Relaxed surfaces of Zr2SiAs3 (P-4m2)

Miller indices refer to the conventional cell with roughly a = 3.7 Å, c = 8.3 Å. A slab's termination, or an adsorbate's site, needn't be the most stable one. Unless it was free, the lattice is the bulk crystal's, which may come from another functional.

A (001) slab (6 As, 2 Si and 4 Zr atoms), relaxed in r2SCAN:
12
Lattice="3.6682 0 0 0 3.6682 0 0 0 29.6476" pbc="T T F"
As 0 1.834 7.556
Zr 1.834 0 8.49
Si 0 0 10.688
As 1.834 1.834 10.697
Zr 0 1.834 12.871
As 1.834 0 13.871
As 0 1.834 15.776
Zr 1.834 0 16.776
Si 0 0 18.96
As 1.834 1.834 18.951
Zr 0 1.834 21.158
As 1.834 0 22.091

A (111) slab (15 As, 5 Si and 10 Zr atoms), relaxed in r2SCAN:
30
Lattice="5.1876 0 0 2.5938 8.669 0 0 0 26.0654" pbc="T T F"
As 3.846 2.174 7.469
Zr 1.278 1.819 7.825
As 2.564 7.914 8.027
Si 5.269 7.891 8.077
As 6.462 4.633 8.212
Zr 3.86 5.371 8.701
Zr 3.909 0.927 10.06
As 1.308 1.809 10.386
Si 2.621 7.145 10.467
As 5.168 7.135 10.52
As 3.894 3.736 10.817
Zr 6.486 4.64 11.079
Zr 1.308 0.114 12.507
As 3.899 1.049 12.784
As 2.563 6.341 13.033
Si 5.232 6.341 13.033
As 1.304 2.963 13.281
Zr 3.901 3.898 13.559
Zr 6.486 8.041 14.987
As 1.3 0.276 15.248
As 5.168 5.546 15.545
Si 2.621 5.537 15.598
As 3.901 2.203 15.679
Zr 1.315 3.086 16.005
Zr 3.86 7.311 17.365
As 6.462 8.048 17.854
As 2.563 4.767 18.038
Si 5.269 4.79 17.988
Zr 3.871 2.193 18.241
As 1.251 1.839 18.597

A (110) slab (30 As, 10 Si and 20 Zr atoms), relaxed in r2SCAN with the first 16 atoms held:
60
Lattice="8.2718 0 0 0 10.3752 0 0 0 27.969" pbc="T T F"
Si 0 0 12.688
As 0 2.594 12.688
Si 0 5.188 12.688
As 0 7.781 12.688
As 3.188 1.297 13.985
Zr 6.084 1.297 13.985
Zr 2.188 3.891 13.985
As 5.084 3.891 13.985
As 3.188 6.485 13.985
Zr 6.084 6.485 13.985
Zr 2.188 9.078 13.985
As 5.084 9.078 13.985
As 0 0 15.281
Si 0 2.594 15.281
As 0 5.188 15.281
Si 0 7.781 15.281
As 0.103 7.894 7.543
Si 7.218 9.972 7.794
As 2.809 1.257 8.492
As 5.22 4.148 8.637
As 3.172 6.247 8.631
As 5.142 9.12 8.738
Zr 5.503 1.468 8.926
Zr 6.116 6.621 8.936
Zr 2.337 9.008 8.926
Zr 2.261 3.781 9.032
Si 8.133 2.598 9.955
As 0.001 5.179 10.021
Si 0.078 7.769 10.034
As 0.033 10.351 10.098
Zr 2.193 1.277 11.386
As 3.149 3.868 11.448
Zr 6.062 3.934 11.418
Zr 2.221 6.464 11.39
As 5.114 6.509 11.401
As 3.179 9.059 11.421
Zr 6.079 9.084 11.413
As 5.08 1.317 11.463
As 3.201 3.916 16.509
Zr 2.22 6.536 16.54
As 5.119 6.458 16.524
Zr 2.189 1.31 16.557
As 5.093 1.283 16.555
Zr 6.087 3.871 16.59
As 3.163 9.11 16.559
Zr 6.043 9.052 16.574
Si 8.185 0.004 17.915
As 8.259 2.586 17.887
As 0.001 7.783 17.95
Si 0.159 5.195 18.06
Zr 6.047 6.348 18.934
Zr 5.936 1.236 19.043
Zr 2.728 4.077 19.034
Zr 2.145 9.254 19.022
As 3.137 1.371 19.221
As 3.106 6.812 19.335
As 5.03 8.749 19.393
As 5.441 3.845 19.465
Si 1.049 2.18 20.217
As 8.164 0.117 20.43

A (101) slab (15 As, 5 Si and 10 Zr atoms), relaxed in r2SCAN with the first 14 atoms held:
30
Lattice="3.6682 0 0 0 9.0487 0 0 0 30.8584" pbc="T T F"
Zr 0 3.331 12.027
Zr 1.834 8.075 12.125
As 1.834 5.331 12.914
As 1.834 1.673 13.299
As 0 8.245 14.207
Si 0 4.588 14.591
Zr 0 1.844 15.38
Zr 1.834 6.588 15.478
As 1.834 3.844 16.267
As 1.834 0.186 16.652
As 0 6.758 17.56
Si 0 3.101 17.944
Zr 0 0.357 18.734
Zr 1.834 5.101 18.831
As 0 2.375 7.653
Si 0 7.489 7.815
Zr 1.834 0.585 8.794
Zr 0 4.858 8.79
As 1.834 6.911 9.46
As 1.834 3.222 9.885
As 0 0.667 10.837
Si 0 6.085 11.277
As 1.834 2.356 19.575
As 1.834 7.765 20.008
As 0 5.224 20.948
Si 0 1.502 21.452
Zr 0 7.85 22.03
Zr 1.834 3.583 22.059
As 1.834 0.914 23.024
As 1.834 6.045 23.23

A (113) slab (18 As, 6 Si and 12 Zr atoms), relaxed in r2SCAN:
36
Lattice="5.1876 0 0 2.5938 11.3567 0 0 0 26.9256" pbc="T T F"
As 1.216 3.321 7.628
Zr 3.847 3.508 8.355
Si 5.368 5.992 8.704
As 2.576 6.06 8.699
As 3.858 1.094 9.37
As 6.477 8.953 9.466
Zr 3.906 8.402 9.558
Zr 1.259 1.871 10.067
Si 2.606 4.31 10.657
As 5.154 4.289 10.708
As 3.871 10.675 11.153
Zr 6.53 6.684 11.281
Zr 3.869 0.009 11.889
As 3.926 7.32 11.896
As 2.563 2.499 12.526
Si 5.198 2.48 12.543
As 6.494 8.888 13.121
Zr 3.905 4.912 13.203
Zr 3.905 9.608 13.723
As 1.307 5.632 13.805
Si 2.605 0.684 14.383
As 5.157 0.664 14.399
Zr 1.275 3.155 15.036
As 3.926 7.2 15.03
Zr 6.53 7.836 15.645
As 3.871 3.846 15.772
As 5.154 10.232 16.217
Si 2.606 10.211 16.269
Zr 3.853 1.292 16.858
Zr 3.906 6.118 17.367
As 1.29 5.567 17.46
As 1.264 2.07 17.556
As 2.576 8.46 18.227
Si 5.368 8.528 18.221
Zr 3.847 11.012 18.57
As 6.403 11.199 19.298

A (223) slab (27 As, 9 Si and 18 Zr atoms), relaxed in r2SCAN:
54
Lattice="5.1876 0 0 2.5938 18.2823 0 0 0 24.8729" pbc="T T F"
As 6.411 14.357 7.471
As 3.87 2.052 7.657
Si 5.333 17.213 7.792
As 2.574 17.339 7.774
Zr 1.293 1.647 7.952
Zr 3.837 14.801 8.087
As 6.386 10.216 8.501
As 1.296 4.307 8.637
As 2.583 7.425 8.796
Si 5.342 7.464 8.833
Zr 3.841 9.937 8.898
Zr 3.881 4.84 9.192
As 3.844 12.681 9.714
Zr 3.919 0.362 10.045
Si 2.591 16.178 10.108
Zr 6.44 13.626 10.242
As 5.149 16.168 10.162
As 1.319 1.142 10.458
As 3.913 3.014 11.123
Zr 1.324 8.848 11.054
Si 2.649 6.396 11.188
As 5.188 6.378 11.256
Zr 1.322 3.877 11.446
As 3.908 9.691 11.452
As 6.481 11.553 12.085
As 2.544 14.97 12.436
Si 5.204 14.97 12.436
Zr 3.885 17.495 12.371
Zr 3.885 12.445 12.502
As 3.887 0.106 12.788
As 1.314 1.967 13.42
Zr 3.916 7.781 13.427
As 2.594 5.28 13.617
Si 5.243 5.262 13.685
Zr 3.918 2.81 13.819
As 1.319 8.644 13.75
As 3.913 10.516 14.415
Zr 6.44 16.315 14.631
As 5.149 13.773 14.711
Zr 6.513 11.296 14.828
Si 2.591 13.763 14.765
As 3.844 17.26 15.159
Zr 1.287 6.818 15.681
Zr 1.248 1.722 15.975
Si 2.748 4.194 16.04
As 5.177 4.234 16.077
As 3.889 7.352 16.236
As 3.792 1.442 16.372
Zr 3.837 15.14 16.785
Zr 3.887 10.011 16.921
As 2.574 12.601 17.099
Si 5.333 12.727 17.08
As 6.464 9.607 17.216
As 6.411 15.583 17.402

A (213) slab (24 As, 8 Si and 16 Zr atoms), relaxed in r2SCAN with the first 20 atoms held:
48
Lattice="8.2023 0 0 -1.6405 9.6251 0 0 0 25.5736" pbc="T T F"
Zr 2.461 4.397 10.611
Zr 1.64 9.003 10.734
As 4.921 5.675 10.804
As 4.101 2.097 11.025
Si 6.562 2.516 11.729
As 4.101 8.563 11.95
Zr -0.82 5.236 12.02
Zr 0 0.216 12.143
As 1.64 6.514 12.214
As 0.82 2.936 12.434
Si 3.281 3.355 13.139
Zr 4.101 6.075 13.43
As 0.82 9.402 13.359
Zr 4.921 1.055 13.553
As 6.562 7.353 13.624
As 5.742 3.775 13.844
Si 0 4.194 14.549
As 7.382 0.615 14.769
Zr 0.82 6.913 14.84
Zr 1.64 1.894 14.963
As 7.24 4.824 7.227
Si 0.024 0.029 7.496
Zr 0.908 2.723 7.933
As 3.223 4.303 7.985
As 2.433 0.345 8.084
Zr 0.029 7.291 8.089
As 2.672 6.789 8.426
Si 4.912 0.899 8.85
Zr 5.696 3.611 9.254
As -0.012 4.743 9.442
Zr 4.857 8.179 9.418
As 7.362 1.233 9.569
Si 1.664 1.626 10.284
As -0.83 7.72 10.513
As 3.277 8.19 15.051
As 2.439 4.639 15.255
Si 4.986 5.086 16.046
As 4.11 1.528 16.129
Zr 5.776 7.74 16.132
Zr 6.614 2.677 16.325
As -0.812 5.397 16.664
As -0.215 9.131 17.132
Si 1.707 5.901 17.489
Zr 2.396 8.586 17.481
As 0.91 2.006 17.587
Zr 3.245 3.599 17.64
As 4.101 6.327 18.056
As 5.071 1.441 18.334

A (313) slab (30 As, 10 Si and 20 Zr atoms), relaxed in r2SCAN with the first 22 atoms held:
60
Lattice="9.0487 0 0 -1.487 11.5042 0 0 0 26.4274" pbc="T T F"
Zr 8.075 3.968 11.389
As 1.673 7.819 11.443
Zr 3.331 2.185 11.831
As -0.803 9.838 11.777
As 5.331 4.198 12.145
Si 4.588 9.95 12.145
Zr 8.075 0.459 12.458
As 1.673 4.31 12.512
As -0.803 6.329 12.846
Zr 1.844 10.18 12.9
As 5.331 0.689 13.214
Si 4.588 6.441 13.214
Zr 6.588 8.454 13.528
As 1.673 0.801 13.581
As 8.245 2.82 13.915
Zr 1.844 6.671 13.969
Si 4.588 2.932 14.283
As 3.844 8.684 14.283
Zr 6.588 4.945 14.597
As 0.186 8.796 14.651
Zr 1.844 3.162 15.038
As 6.758 10.815 14.985
As 2.781 2.229 7.227
Si 7.556 0.959 7.895
As 1.424 10.258 8.247
Zr 0.54 2.989 8.455
Zr 4.835 1.205 8.704
As 6.85 3.158 8.817
Si 6.044 8.882 8.911
As 3.417 3.42 9.211
As 0.563 5.428 9.409
Zr -0.961 11.007 9.368
Zr 3.373 9.212 9.828
Si 6.028 5.474 9.914
As 5.394 11.133 9.94
Zr 8.086 7.399 10.397
As 1.786 11.324 10.398
As 0.705 1.824 10.751
Zr 3.237 5.643 10.81
Si 6.11 1.974 11.029
As 5.365 7.655 11.042
As 3.83 5.164 15.362
Si 3.04 11.012 15.446
Zr 6.693 1.521 15.651
As 0.181 5.285 15.666
As 6.662 7.343 16.017
Zr 0.351 11.208 16.003
As 3.899 1.678 16.432
Si 3.028 7.517 16.536
Zr 5.044 9.453 16.604
As 0.273 1.69 16.989
Zr 0.363 7.567 17.062
As 6.523 3.771 17.25
As 2.351 9.708 17.491
Si 3.15 4.027 17.605
Zr 5.102 5.988 17.73
Zr 0.447 4.13 17.979
As 7.035 8.486 18.134
As 2.34 6.198 18.542
As 7.326 5.151 19.091
